Relaxed structures from a DFT study of atomic H adsorbed on Si-terminated tetragonal MoSi2(112) precovered with 4.8 Cl per nm²

They can include metastable forms and reference structures, such as a clean host or a free molecule. Learned potentials proposed many of the starting structures, and made any amorphous part.

A slab (Cl6HMo24Si60), relaxed in rev-vdW-DF2 with the first 48 atoms held:
91
Lattice="12.8556 0 0 -3.222 9.6417 0 0 0 25" pbc="T T F"
Si 3.178 3.18 6
Si 9.606 3.18 6
Si -0.039 6.394 6
Si 6.389 6.394 6
Si 3.172 9.608 6
Si 9.6 9.608 6
Si 5.609 2.397 6.673
Si 12.036 2.397 6.673
Si 2.392 5.611 6.673
Si 8.82 5.611 6.673
Si -0.825 8.825 6.673
Si 5.603 8.825 6.673
Mo 1.581 1.583 7.321
Mo 8.009 1.583 7.321
Mo 4.793 4.797 7.321
Mo 11.22 4.797 7.321
Mo 1.576 8.011 7.321
Mo 8.004 8.011 7.321
Si 3.982 0.769 7.968
Si 10.41 0.769 7.968
Si 0.765 3.983 7.968
Si 7.193 3.983 7.968
Si 3.977 7.197 7.968
Si 10.404 7.197 7.968
Si 3.196 3.199 8.641
Si 9.624 3.199 8.641
Si -0.02 6.413 8.641
Si 6.407 6.413 8.641
Si 3.191 9.627 8.641
Si 9.619 9.627 8.641
Mo 5.597 2.385 9.289
Mo 12.024 2.385 9.289
Mo 2.38 5.599 9.289
Mo 8.808 5.599 9.289
Mo -0.836 8.813 9.289
Mo 5.591 8.813 9.289
Si 1.57 1.571 9.937
Si 7.997 1.571 9.937
Si 4.781 4.785 9.937
Si 11.209 4.785 9.937
Si 1.564 7.999 9.937
Si 7.992 7.999 9.937
Si 4 0.787 10.609
Si 10.428 0.787 10.609
Si 0.784 4.001 10.609
Si 7.212 4.001 10.609
Si 3.995 7.215 10.609
Si 10.423 7.215 10.609
Mo 3.198 3.2 11.249
Mo -0.022 6.415 11.248
Mo 9.629 3.181 11.259
Mo 6.408 6.417 11.25
Mo 3.197 9.626 11.251
Mo 9.598 9.631 11.258
Si 5.612 2.404 11.858
Si 12.043 2.401 11.857
Si 2.397 5.619 11.858
Si 8.825 5.623 11.857
Si -0.81 8.829 11.86
Si 5.611 8.827 11.87
Si 7.995 1.589 12.75
Si 1.572 1.579 12.78
Si 4.783 4.794 12.776
Si 11.215 4.792 12.784
Si 1.569 8.006 12.777
Si 8.006 8 12.762
Mo 4.01 0.801 13.129
Mo 0.797 4.016 13.128
Mo 7.223 4.011 13.129
Mo 4.004 7.223 13.123
Mo 10.434 7.228 13.131
Mo 10.441 0.801 13.229
Si 3.162 3.176 13.845
Si 9.59 3.199 13.845
Si -0.057 6.397 13.846
Si 6.386 6.383 13.837
Si 3.153 9.62 13.835
Si 9.609 9.604 13.843
Si -0.774 2.509 14.471
Si 5.627 2.471 14.462
Si 2.417 5.679 14.463
Si 8.881 5.651 14.464
Si -0.822 8.94 14.473
Si 5.574 8.874 14.483
H 10.11 0.474 14.922
Cl 5.661 2.476 16.549
Cl -0.771 2.497 16.554
Cl 2.423 5.686 16.55
Cl 8.883 5.679 16.551
Cl 5.454 8.723 16.565
Cl -0.818 8.919 16.561

A slab (Cl6HMo24Si60), relaxed in rev-vdW-DF2 with the first 48 atoms held:
91
Lattice="12.8556 0 0 -3.222 9.6417 0 0 0 25" pbc="T T F"
Si 3.178 3.18 6
Si 9.606 3.18 6
Si -0.039 6.394 6
Si 6.389 6.394 6
Si 3.172 9.608 6
Si 9.6 9.608 6
Si 5.609 2.397 6.673
Si 12.036 2.397 6.673
Si 2.392 5.611 6.673
Si 8.82 5.611 6.673
Si -0.825 8.825 6.673
Si 5.603 8.825 6.673
Mo 1.581 1.583 7.321
Mo 8.009 1.583 7.321
Mo 4.793 4.797 7.321
Mo 11.22 4.797 7.321
Mo 1.576 8.011 7.321
Mo 8.004 8.011 7.321
Si 3.982 0.769 7.968
Si 10.41 0.769 7.968
Si 0.765 3.983 7.968
Si 7.193 3.983 7.968
Si 3.977 7.197 7.968
Si 10.404 7.197 7.968
Si 3.196 3.199 8.641
Si 9.624 3.199 8.641
Si -0.02 6.413 8.641
Si 6.407 6.413 8.641
Si 3.191 9.627 8.641
Si 9.619 9.627 8.641
Mo 5.597 2.385 9.289
Mo 12.024 2.385 9.289
Mo 2.38 5.599 9.289
Mo 8.808 5.599 9.289
Mo -0.836 8.813 9.289
Mo 5.591 8.813 9.289
Si 1.57 1.571 9.937
Si 7.997 1.571 9.937
Si 4.781 4.785 9.937
Si 11.209 4.785 9.937
Si 1.564 7.999 9.937
Si 7.992 7.999 9.937
Si 4 0.787 10.609
Si 10.428 0.787 10.609
Si 0.784 4.001 10.609
Si 7.212 4.001 10.609
Si 3.995 7.215 10.609
Si 10.423 7.215 10.609
Mo 3.198 3.199 11.248
Mo -0.021 6.414 11.249
Mo 9.63 3.18 11.258
Mo 6.409 6.417 11.251
Mo 3.196 9.625 11.25
Mo 9.6 9.631 11.259
Si 5.613 2.405 11.858
Si 12.038 2.406 11.858
Si 2.398 5.617 11.858
Si 8.827 5.622 11.858
Si -0.811 8.829 11.858
Si 5.607 8.831 11.87
Si 1.579 1.575 12.77
Si 7.998 1.582 12.757
Si 4.785 4.79 12.779
Si 11.221 4.786 12.789
Si 1.572 8.004 12.777
Si 8.013 7.995 12.753
Mo 4.01 0.798 13.129
Mo 0.802 4.011 13.128
Mo 7.226 4.009 13.129
Mo 4.005 7.222 13.123
Mo 10.438 7.228 13.132
Mo 10.443 0.798 13.228
Si 3.176 3.163 13.846
Si 9.607 3.178 13.841
Si -0.043 6.383 13.845
Si 6.407 6.363 13.836
Si 3.17 9.6 13.837
Si 9.626 9.586 13.846
Si -0.652 2.391 14.47
Si 5.678 2.413 14.459
Si 2.457 5.64 14.462
Si 8.954 5.589 14.466
Si 5.679 8.769 14.483
Si -0.764 8.88 14.473
H 10.112 0.468 14.922
Cl 5.707 2.44 16.546
Cl 2.466 5.647 16.549
Cl -0.687 2.417 16.554
Cl 8.928 5.624 16.553
Cl 5.532 8.645 16.565
Cl -0.768 8.87 16.56

A slab (Cl6HMo24Si60), relaxed in rev-vdW-DF2 with the first 48 atoms held:
91
Lattice="12.8556 0 0 -3.222 9.6417 0 0 0 25" pbc="T T F"
Si 3.178 3.18 6
Si 9.606 3.18 6
Si -0.039 6.394 6
Si 6.389 6.394 6
Si 3.172 9.608 6
Si 9.6 9.608 6
Si 5.609 2.397 6.673
Si 12.036 2.397 6.673
Si 2.392 5.611 6.673
Si 8.82 5.611 6.673
Si -0.825 8.825 6.673
Si 5.603 8.825 6.673
Mo 1.581 1.583 7.321
Mo 8.009 1.583 7.321
Mo 4.793 4.797 7.321
Mo 11.22 4.797 7.321
Mo 1.576 8.011 7.321
Mo 8.004 8.011 7.321
Si 3.982 0.769 7.968
Si 10.41 0.769 7.968
Si 0.765 3.983 7.968
Si 7.193 3.983 7.968
Si 3.977 7.197 7.968
Si 10.404 7.197 7.968
Si 3.196 3.199 8.641
Si 9.624 3.199 8.641
Si -0.02 6.413 8.641
Si 6.407 6.413 8.641
Si 3.191 9.627 8.641
Si 9.619 9.627 8.641
Mo 5.597 2.385 9.289
Mo 12.024 2.385 9.289
Mo 2.38 5.599 9.289
Mo 8.808 5.599 9.289
Mo -0.836 8.813 9.289
Mo 5.591 8.813 9.289
Si 1.57 1.571 9.937
Si 7.997 1.571 9.937
Si 4.781 4.785 9.937
Si 11.209 4.785 9.937
Si 1.564 7.999 9.937
Si 7.992 7.999 9.937
Si 4 0.787 10.609
Si 10.428 0.787 10.609
Si 0.784 4.001 10.609
Si 7.212 4.001 10.609
Si 3.995 7.215 10.609
Si 10.423 7.215 10.609
Mo 9.624 3.199 11.247
Mo 6.411 6.409 11.246
Mo 3.194 9.628 11.25
Mo 3.191 3.201 11.258
Mo -0.02 6.4 11.255
Mo 9.622 9.627 11.253
Si 5.616 2.396 11.862
Si 12.037 2.404 11.865
Si 2.378 5.639 11.886
Si 8.818 5.617 11.856
Si -0.799 8.822 11.864
Si 5.616 8.832 11.857
Si 1.573 1.585 12.724
Si 4.815 4.779 12.712
Si 11.187 4.787 12.693
Si 8.014 1.576 12.757
Si 1.585 7.989 12.838
Si 7.99 8.001 12.78
Mo 4.011 0.802 13.135
Mo 10.443 0.795 13.132
Mo 7.224 4.005 13.131
Mo 4.037 7.227 13.124
Mo 10.425 7.219 13.125
Mo 0.781 4.014 13.176
Si 9.613 3.164 13.842
Si 6.396 6.367 13.845
Si -0.111 6.464 13.82
Si 3.182 9.583 13.843
Si 9.591 9.586 13.836
Si 3.184 3.104 13.857
Si -0.712 2.373 14.474
Si 5.742 2.373 14.474
Si 2.857 5.422 14.46
Si 8.877 5.63 14.456
Si 5.688 8.848 14.467
Si -0.84 8.97 14.486
H 0.199 4.969 14.65
Cl 2.626 5.526 16.529
Cl 8.919 5.666 16.542
Cl -0.748 2.368 16.559
Cl 5.7 2.401 16.561
Cl 5.706 8.823 16.554
Cl -0.838 8.904 16.572

A slab (Cl6HMo24Si60), relaxed in rev-vdW-DF2 with the first 48 atoms held:
91
Lattice="12.8556 0 0 -3.222 9.6417 0 0 0 25" pbc="T T F"
Si 3.178 3.18 6
Si 9.606 3.18 6
Si -0.039 6.394 6
Si 6.389 6.394 6
Si 3.172 9.608 6
Si 9.6 9.608 6
Si 5.609 2.397 6.673
Si 12.036 2.397 6.673
Si 2.392 5.611 6.673
Si 8.82 5.611 6.673
Si -0.825 8.825 6.673
Si 5.603 8.825 6.673
Mo 1.581 1.583 7.321
Mo 8.009 1.583 7.321
Mo 4.793 4.797 7.321
Mo 11.22 4.797 7.321
Mo 1.576 8.011 7.321
Mo 8.004 8.011 7.321
Si 3.982 0.769 7.968
Si 10.41 0.769 7.968
Si 0.765 3.983 7.968
Si 7.193 3.983 7.968
Si 3.977 7.197 7.968
Si 10.404 7.197 7.968
Si 3.196 3.199 8.641
Si 9.624 3.199 8.641
Si -0.02 6.413 8.641
Si 6.407 6.413 8.641
Si 3.191 9.627 8.641
Si 9.619 9.627 8.641
Mo 5.597 2.385 9.289
Mo 12.024 2.385 9.289
Mo 2.38 5.599 9.289
Mo 8.808 5.599 9.289
Mo -0.836 8.813 9.289
Mo 5.591 8.813 9.289
Si 1.57 1.571 9.937
Si 7.997 1.571 9.937
Si 4.781 4.785 9.937
Si 11.209 4.785 9.937
Si 1.564 7.999 9.937
Si 7.992 7.999 9.937
Si 4 0.787 10.609
Si 10.428 0.787 10.609
Si 0.784 4.001 10.609
Si 7.212 4.001 10.609
Si 3.995 7.215 10.609
Si 10.423 7.215 10.609
Mo 3.195 3.197 11.25
Mo 3.183 9.62 11.219
Mo 9.605 3.198 11.265
Mo -0.013 6.411 11.254
Mo 6.412 6.391 11.257
Mo 9.621 9.627 11.251
Si -0.799 2.4 11.858
Si 5.554 2.437 11.869
Si 2.405 5.614 11.87
Si 8.815 5.61 11.87
Si -0.815 8.82 11.863
Si 5.572 8.839 11.882
Si 8.111 1.542 12.627
Si 1.609 8.037 12.649
Si 1.581 1.573 12.753
Si 4.78 4.785 12.769
Si 11.237 4.786 12.78
Si 8.016 8.004 12.751
Mo 3.997 0.777 13.143
Mo 10.466 0.791 13.136
Mo 0.796 4.004 13.121
Mo 4.016 7.222 13.146
Mo 10.439 7.218 13.12
Mo 7.249 4.03 13.231
Si 9.667 3.14 13.847
Si -0.013 6.386 13.835
Si 6.42 6.378 13.812
Si 9.611 9.582 13.841
Si 3.171 3.104 13.875
Si 6.188 1.717 14.066
Si -0.693 2.404 14.473
Si 2.534 5.516 14.462
Si 9.095 5.55 14.469
Si 5.83 8.722 14.47
Si -0.806 8.859 14.469
Si 2.856 9.043 14.513
Cl 6.533 3.223 15.628
H 2.474 8.882 15.958
Cl -0.712 2.402 16.562
Cl 2.553 5.554 16.555
Cl 8.993 5.582 16.554
Cl -0.812 8.839 16.56
Cl 5.806 8.787 16.564
